Relaxed structures from a DFT study of CHCC adsorbed on Mo(321)

They can include metastable forms and reference structures, such as a clean host or a free molecule. Learned potentials proposed many of the starting structures, and made any amorphous part.

A slab (C3HMo66), relaxed in rev-vdW-DF2 with the first 30 atoms held:
70
Lattice="9.9571 0 0 -1.9914 11.1768 0 0 0 25" pbc="T T F"
Mo 0 0 6
Mo 7.966 1.863 6
Mo 5.974 3.726 6
Mo 3.983 5.588 6
Mo 1.991 7.451 6
Mo 0 9.314 6
Mo 2.987 0.532 6.841
Mo 0.996 2.395 6.841
Mo 8.961 4.258 6.841
Mo 6.97 6.121 6.841
Mo 4.978 7.983 6.841
Mo 2.987 9.846 6.841
Mo 5.974 1.065 7.683
Mo 3.983 2.927 7.683
Mo 1.991 4.79 7.683
Mo 0 6.653 7.683
Mo 7.966 8.516 7.683
Mo 5.974 10.379 7.683
Mo 8.961 1.597 8.525
Mo 6.97 3.46 8.525
Mo 4.978 5.322 8.525
Mo 2.987 7.185 8.525
Mo 0.996 9.048 8.525
Mo -0.996 10.911 8.525
Mo 3.983 0.266 9.366
Mo 1.991 2.129 9.366
Mo 0 3.992 9.366
Mo 7.966 5.854 9.366
Mo 5.974 7.717 9.366
Mo 3.983 9.58 9.366
Mo 6.977 0.799 10.218
Mo 4.985 2.648 10.189
Mo 3.004 4.525 10.226
Mo 1.02 6.385 10.212
Mo -0.98 8.246 10.21
Mo 6.991 10.108 10.211
Mo 0.036 1.319 11.069
Mo 8.007 3.173 11.072
Mo 6.013 5.015 11.079
Mo 4.028 6.892 11.07
Mo 2.033 8.756 11.073
Mo 0.037 10.625 11.068
Mo 3.008 1.867 11.869
Mo 1.054 3.712 11.883
Mo -0.956 5.56 11.914
Mo 7.01 7.439 11.908
Mo 5.014 9.281 11.901
Mo 2.999 11.149 11.913
Mo 8.009 0.453 12.739
Mo 5.985 2.38 12.774
Mo 4.002 4.23 12.759
Mo 2.007 6.115 12.78
Mo 0.027 7.968 12.756
Mo 7.995 9.838 12.771
Mo 0.983 1.099 13.482
Mo 4.96 6.664 13.486
Mo 2.959 8.523 13.491
Mo 0.978 10.407 13.474
Mo 8.921 2.926 13.551
Mo 6.957 4.874 13.569
Mo 1.98 3.415 14.225
Mo 0.002 5.319 14.214
Mo 7.969 7.203 14.224
Mo 5.932 9.043 14.236
Mo 3.894 1.593 14.337
Mo 3.983 10.909 14.258
C 7.107 2.997 14.593
C 6.222 2.027 14.994
C 5.451 1.236 15.806
H 5.463 1.228 16.901

A slab (C3HMo66), relaxed in rev-vdW-DF2 with the first 30 atoms held:
70
Lattice="9.9571 0 0 -1.9914 11.1768 0 0 0 25" pbc="T T F"
Mo 0 0 6
Mo 7.966 1.863 6
Mo 5.974 3.726 6
Mo 3.983 5.588 6
Mo 1.991 7.451 6
Mo 0 9.314 6
Mo 2.987 0.532 6.841
Mo 0.996 2.395 6.841
Mo 8.961 4.258 6.841
Mo 6.97 6.121 6.841
Mo 4.978 7.983 6.841
Mo 2.987 9.846 6.841
Mo 5.974 1.065 7.683
Mo 3.983 2.927 7.683
Mo 1.991 4.79 7.683
Mo 0 6.653 7.683
Mo 7.966 8.516 7.683
Mo 5.974 10.379 7.683
Mo 8.961 1.597 8.525
Mo 6.97 3.46 8.525
Mo 4.978 5.322 8.525
Mo 2.987 7.185 8.525
Mo 0.996 9.048 8.525
Mo -0.996 10.911 8.525
Mo 3.983 0.266 9.366
Mo 1.991 2.129 9.366
Mo 0 3.992 9.366
Mo 7.966 5.854 9.366
Mo 5.974 7.717 9.366
Mo 3.983 9.58 9.366
Mo 6.994 0.796 10.212
Mo 4.995 2.657 10.21
Mo 3.009 4.52 10.211
Mo 1.003 6.387 10.218
Mo -0.989 8.236 10.189
Mo 6.987 10.113 10.226
Mo 0.045 1.303 11.07
Mo 8.008 3.167 11.073
Mo 6.012 5.036 11.069
Mo 4.019 6.907 11.069
Mo 2.033 8.761 11.072
Mo 0.039 10.603 11.079
Mo 3.028 1.849 11.908
Mo 1.032 3.692 11.901
Mo -0.983 5.56 11.913
Mo 6.991 7.454 11.869
Mo 5.038 9.3 11.882
Mo 3.027 11.148 11.914
Mo 2.035 6.041 12.74
Mo 7.982 0.526 12.78
Mo 6.003 2.378 12.757
Mo 4.012 4.248 12.771
Mo 0.011 7.968 12.774
Mo 7.985 9.818 12.759
Mo 0.978 1.074 13.486
Mo 8.934 2.934 13.49
Mo 6.953 4.818 13.474
Mo 4.966 6.687 13.482
Mo 2.947 8.513 13.552
Mo 0.983 10.461 13.57
Mo 3.987 1.613 14.224
Mo 1.951 3.453 14.236
Mo 5.963 9.003 14.225
Mo 3.985 10.906 14.214
Mo 0.001 5.319 14.258
Mo 7.878 7.181 14.337
C 1.133 8.584 14.594
C 0.248 7.614 14.997
C -0.524 6.824 15.808
H -0.519 6.818 16.902

A slab (C3HMo66), relaxed in rev-vdW-DF2 with the first 30 atoms held:
70
Lattice="9.9571 0 0 -1.9914 11.1768 0 0 0 25" pbc="T T F"
Mo 0 0 6
Mo 7.966 1.863 6
Mo 5.974 3.726 6
Mo 3.983 5.588 6
Mo 1.991 7.451 6
Mo 0 9.314 6
Mo 2.987 0.532 6.841
Mo 0.996 2.395 6.841
Mo 8.961 4.258 6.841
Mo 6.97 6.121 6.841
Mo 4.978 7.983 6.841
Mo 2.987 9.846 6.841
Mo 5.974 1.065 7.683
Mo 3.983 2.927 7.683
Mo 1.991 4.79 7.683
Mo 0 6.653 7.683
Mo 7.966 8.516 7.683
Mo 5.974 10.379 7.683
Mo 8.961 1.597 8.525
Mo 6.97 3.46 8.525
Mo 4.978 5.322 8.525
Mo 2.987 7.185 8.525
Mo 0.996 9.048 8.525
Mo -0.996 10.911 8.525
Mo 3.983 0.266 9.366
Mo 1.991 2.129 9.366
Mo 0 3.992 9.366
Mo 7.966 5.854 9.366
Mo 5.974 7.717 9.366
Mo 3.983 9.58 9.366
Mo 6.988 0.797 10.217
Mo 4.989 2.66 10.192
Mo 3.005 4.51 10.237
Mo 1.015 6.38 10.22
Mo -0.974 8.237 10.215
Mo 6.993 10.098 10.203
Mo 0.051 1.316 11.067
Mo 8.02 3.169 11.064
Mo 5.996 5.035 11.074
Mo 4.011 6.889 11.07
Mo 2.028 8.754 11.07
Mo 0.041 10.613 11.072
Mo 3.027 1.865 11.911
Mo 1.045 3.729 11.912
Mo -0.961 5.552 11.914
Mo 7.013 7.433 11.903
Mo 5.006 9.283 11.904
Mo 3.001 11.167 11.917
Mo 8.068 0.436 12.746
Mo 6.047 2.432 12.696
Mo 3.978 4.245 12.846
Mo 2.008 6.124 12.796
Mo 0.024 7.97 12.78
Mo 8.003 9.806 12.777
Mo 1.004 1.074 13.479
Mo 6.888 4.887 13.522
Mo 4.921 6.728 13.487
Mo 2.939 8.533 13.505
Mo 0.976 10.358 13.495
Mo 8.873 2.89 13.563
Mo -0.069 5.269 14.236
Mo 7.935 7.161 14.233
Mo 5.923 9.009 14.237
Mo 4.013 10.999 14.22
Mo 3.855 1.678 14.296
Mo 1.835 3.44 14.277
C 7.316 1.671 14.377
C 5.371 3.289 14.624
C 5.981 1.943 14.826
H 5.577 4.064 15.395

A slab (C3HMo66), relaxed in rev-vdW-DF2 with the first 30 atoms held:
70
Lattice="9.9571 0 0 -1.9914 11.1768 0 0 0 25" pbc="T T F"
Mo 0 0 6
Mo 7.966 1.863 6
Mo 5.974 3.726 6
Mo 3.983 5.588 6
Mo 1.991 7.451 6
Mo 0 9.314 6
Mo 2.987 0.532 6.841
Mo 0.996 2.395 6.841
Mo 8.961 4.258 6.841
Mo 6.97 6.121 6.841
Mo 4.978 7.983 6.841
Mo 2.987 9.846 6.841
Mo 5.974 1.065 7.683
Mo 3.983 2.927 7.683
Mo 1.991 4.79 7.683
Mo 0 6.653 7.683
Mo 7.966 8.516 7.683
Mo 5.974 10.379 7.683
Mo 8.961 1.597 8.525
Mo 6.97 3.46 8.525
Mo 4.978 5.322 8.525
Mo 2.987 7.185 8.525
Mo 0.996 9.048 8.525
Mo -0.996 10.911 8.525
Mo 3.983 0.266 9.366
Mo 1.991 2.129 9.366
Mo 0 3.992 9.366
Mo 7.966 5.854 9.366
Mo 5.974 7.717 9.366
Mo 3.983 9.58 9.366
Mo 6.982 0.795 10.23
Mo 5.003 2.652 10.226
Mo 3.01 4.514 10.219
Mo 1.019 6.374 10.207
Mo -0.986 8.249 10.207
Mo 6.985 10.102 10.191
Mo 0.022 1.305 11.051
Mo 8.006 3.166 11.066
Mo 6.017 5.03 11.079
Mo 4.03 6.895 11.078
Mo 2.044 8.759 11.052
Mo 0.042 10.622 11.059
Mo 3.011 1.825 11.921
Mo 1.032 3.702 11.911
Mo -0.965 5.554 11.905
Mo 6.999 7.435 11.91
Mo 5.017 9.311 11.895
Mo 3.019 11.156 11.912
Mo 0.082 7.918 12.719
Mo 7.984 0.525 12.753
Mo 5.976 2.411 12.803
Mo 4.011 4.24 12.776
Mo 2.045 6.106 12.766
Mo 8.004 9.845 12.76
Mo 8.937 2.941 13.491
Mo 6.953 4.788 13.497
Mo 4.996 6.677 13.505
Mo 2.968 8.527 13.492
Mo 0.967 10.304 13.526
Mo 0.95 1.14 13.569
Mo 3.88 1.55 14.225
Mo 1.961 3.512 14.234
Mo -0.028 5.318 14.238
Mo 8.018 7.22 14.229
Mo 3.956 10.889 14.226
Mo 5.864 9.082 14.309
C -1.067 10.226 14.76
C 7.913 9.224 14.885
C -0.149 11.153 15.242
H 2.031 0.144 16.307

A slab (C3HMo66), relaxed in rev-vdW-DF2 with the first 30 atoms held:
70
Lattice="9.9571 0 0 -1.9914 11.1768 0 0 0 25" pbc="T T F"
Mo 0 0 6
Mo 7.966 1.863 6
Mo 5.974 3.726 6
Mo 3.983 5.588 6
Mo 1.991 7.451 6
Mo 0 9.314 6
Mo 2.987 0.532 6.841
Mo 0.996 2.395 6.841
Mo 8.961 4.258 6.841
Mo 6.97 6.121 6.841
Mo 4.978 7.983 6.841
Mo 2.987 9.846 6.841
Mo 5.974 1.065 7.683
Mo 3.983 2.927 7.683
Mo 1.991 4.79 7.683
Mo 0 6.653 7.683
Mo 7.966 8.516 7.683
Mo 5.974 10.379 7.683
Mo 8.961 1.597 8.525
Mo 6.97 3.46 8.525
Mo 4.978 5.322 8.525
Mo 2.987 7.185 8.525
Mo 0.996 9.048 8.525
Mo -0.996 10.911 8.525
Mo 3.983 0.266 9.366
Mo 1.991 2.129 9.366
Mo 0 3.992 9.366
Mo 7.966 5.854 9.366
Mo 5.974 7.717 9.366
Mo 3.983 9.58 9.366
Mo 6.995 0.789 10.226
Mo 5.002 2.65 10.219
Mo 3.011 4.511 10.207
Mo 1.005 6.386 10.207
Mo -0.981 8.24 10.191
Mo 6.982 10.109 10.23
Mo 0.04 1.303 11.066
Mo 8.008 3.167 11.079
Mo 6.021 5.032 11.078
Mo 4.035 6.896 11.052
Mo 2.033 8.759 11.059
Mo 0.021 10.62 11.05
Mo 3.023 1.839 11.911
Mo 1.026 3.691 11.905
Mo -0.967 5.572 11.909
Mo 7.008 7.449 11.895
Mo 5.01 9.293 11.913
Mo 3.011 11.138 11.921
Mo 2.073 6.055 12.719
Mo 7.967 0.549 12.804
Mo 6.002 2.377 12.777
Mo 4.038 4.242 12.766
Mo 0.037 7.981 12.76
Mo 7.984 9.839 12.754
Mo 0.971 1.078 13.491
Mo 8.945 2.926 13.497
Mo 6.989 4.814 13.505
Mo 4.959 6.664 13.492
Mo 2.956 8.441 13.527
Mo 0.95 10.453 13.569
Mo 3.952 1.648 14.234
Mo 1.964 3.455 14.237
Mo 0.053 5.359 14.229
Mo 5.946 9.027 14.226
Mo 3.881 10.864 14.225
Mo 7.854 7.22 14.309
C 0.92 8.362 14.762
C -0.057 7.363 14.887
C 1.837 9.289 15.244
H 2.024 9.457 16.309
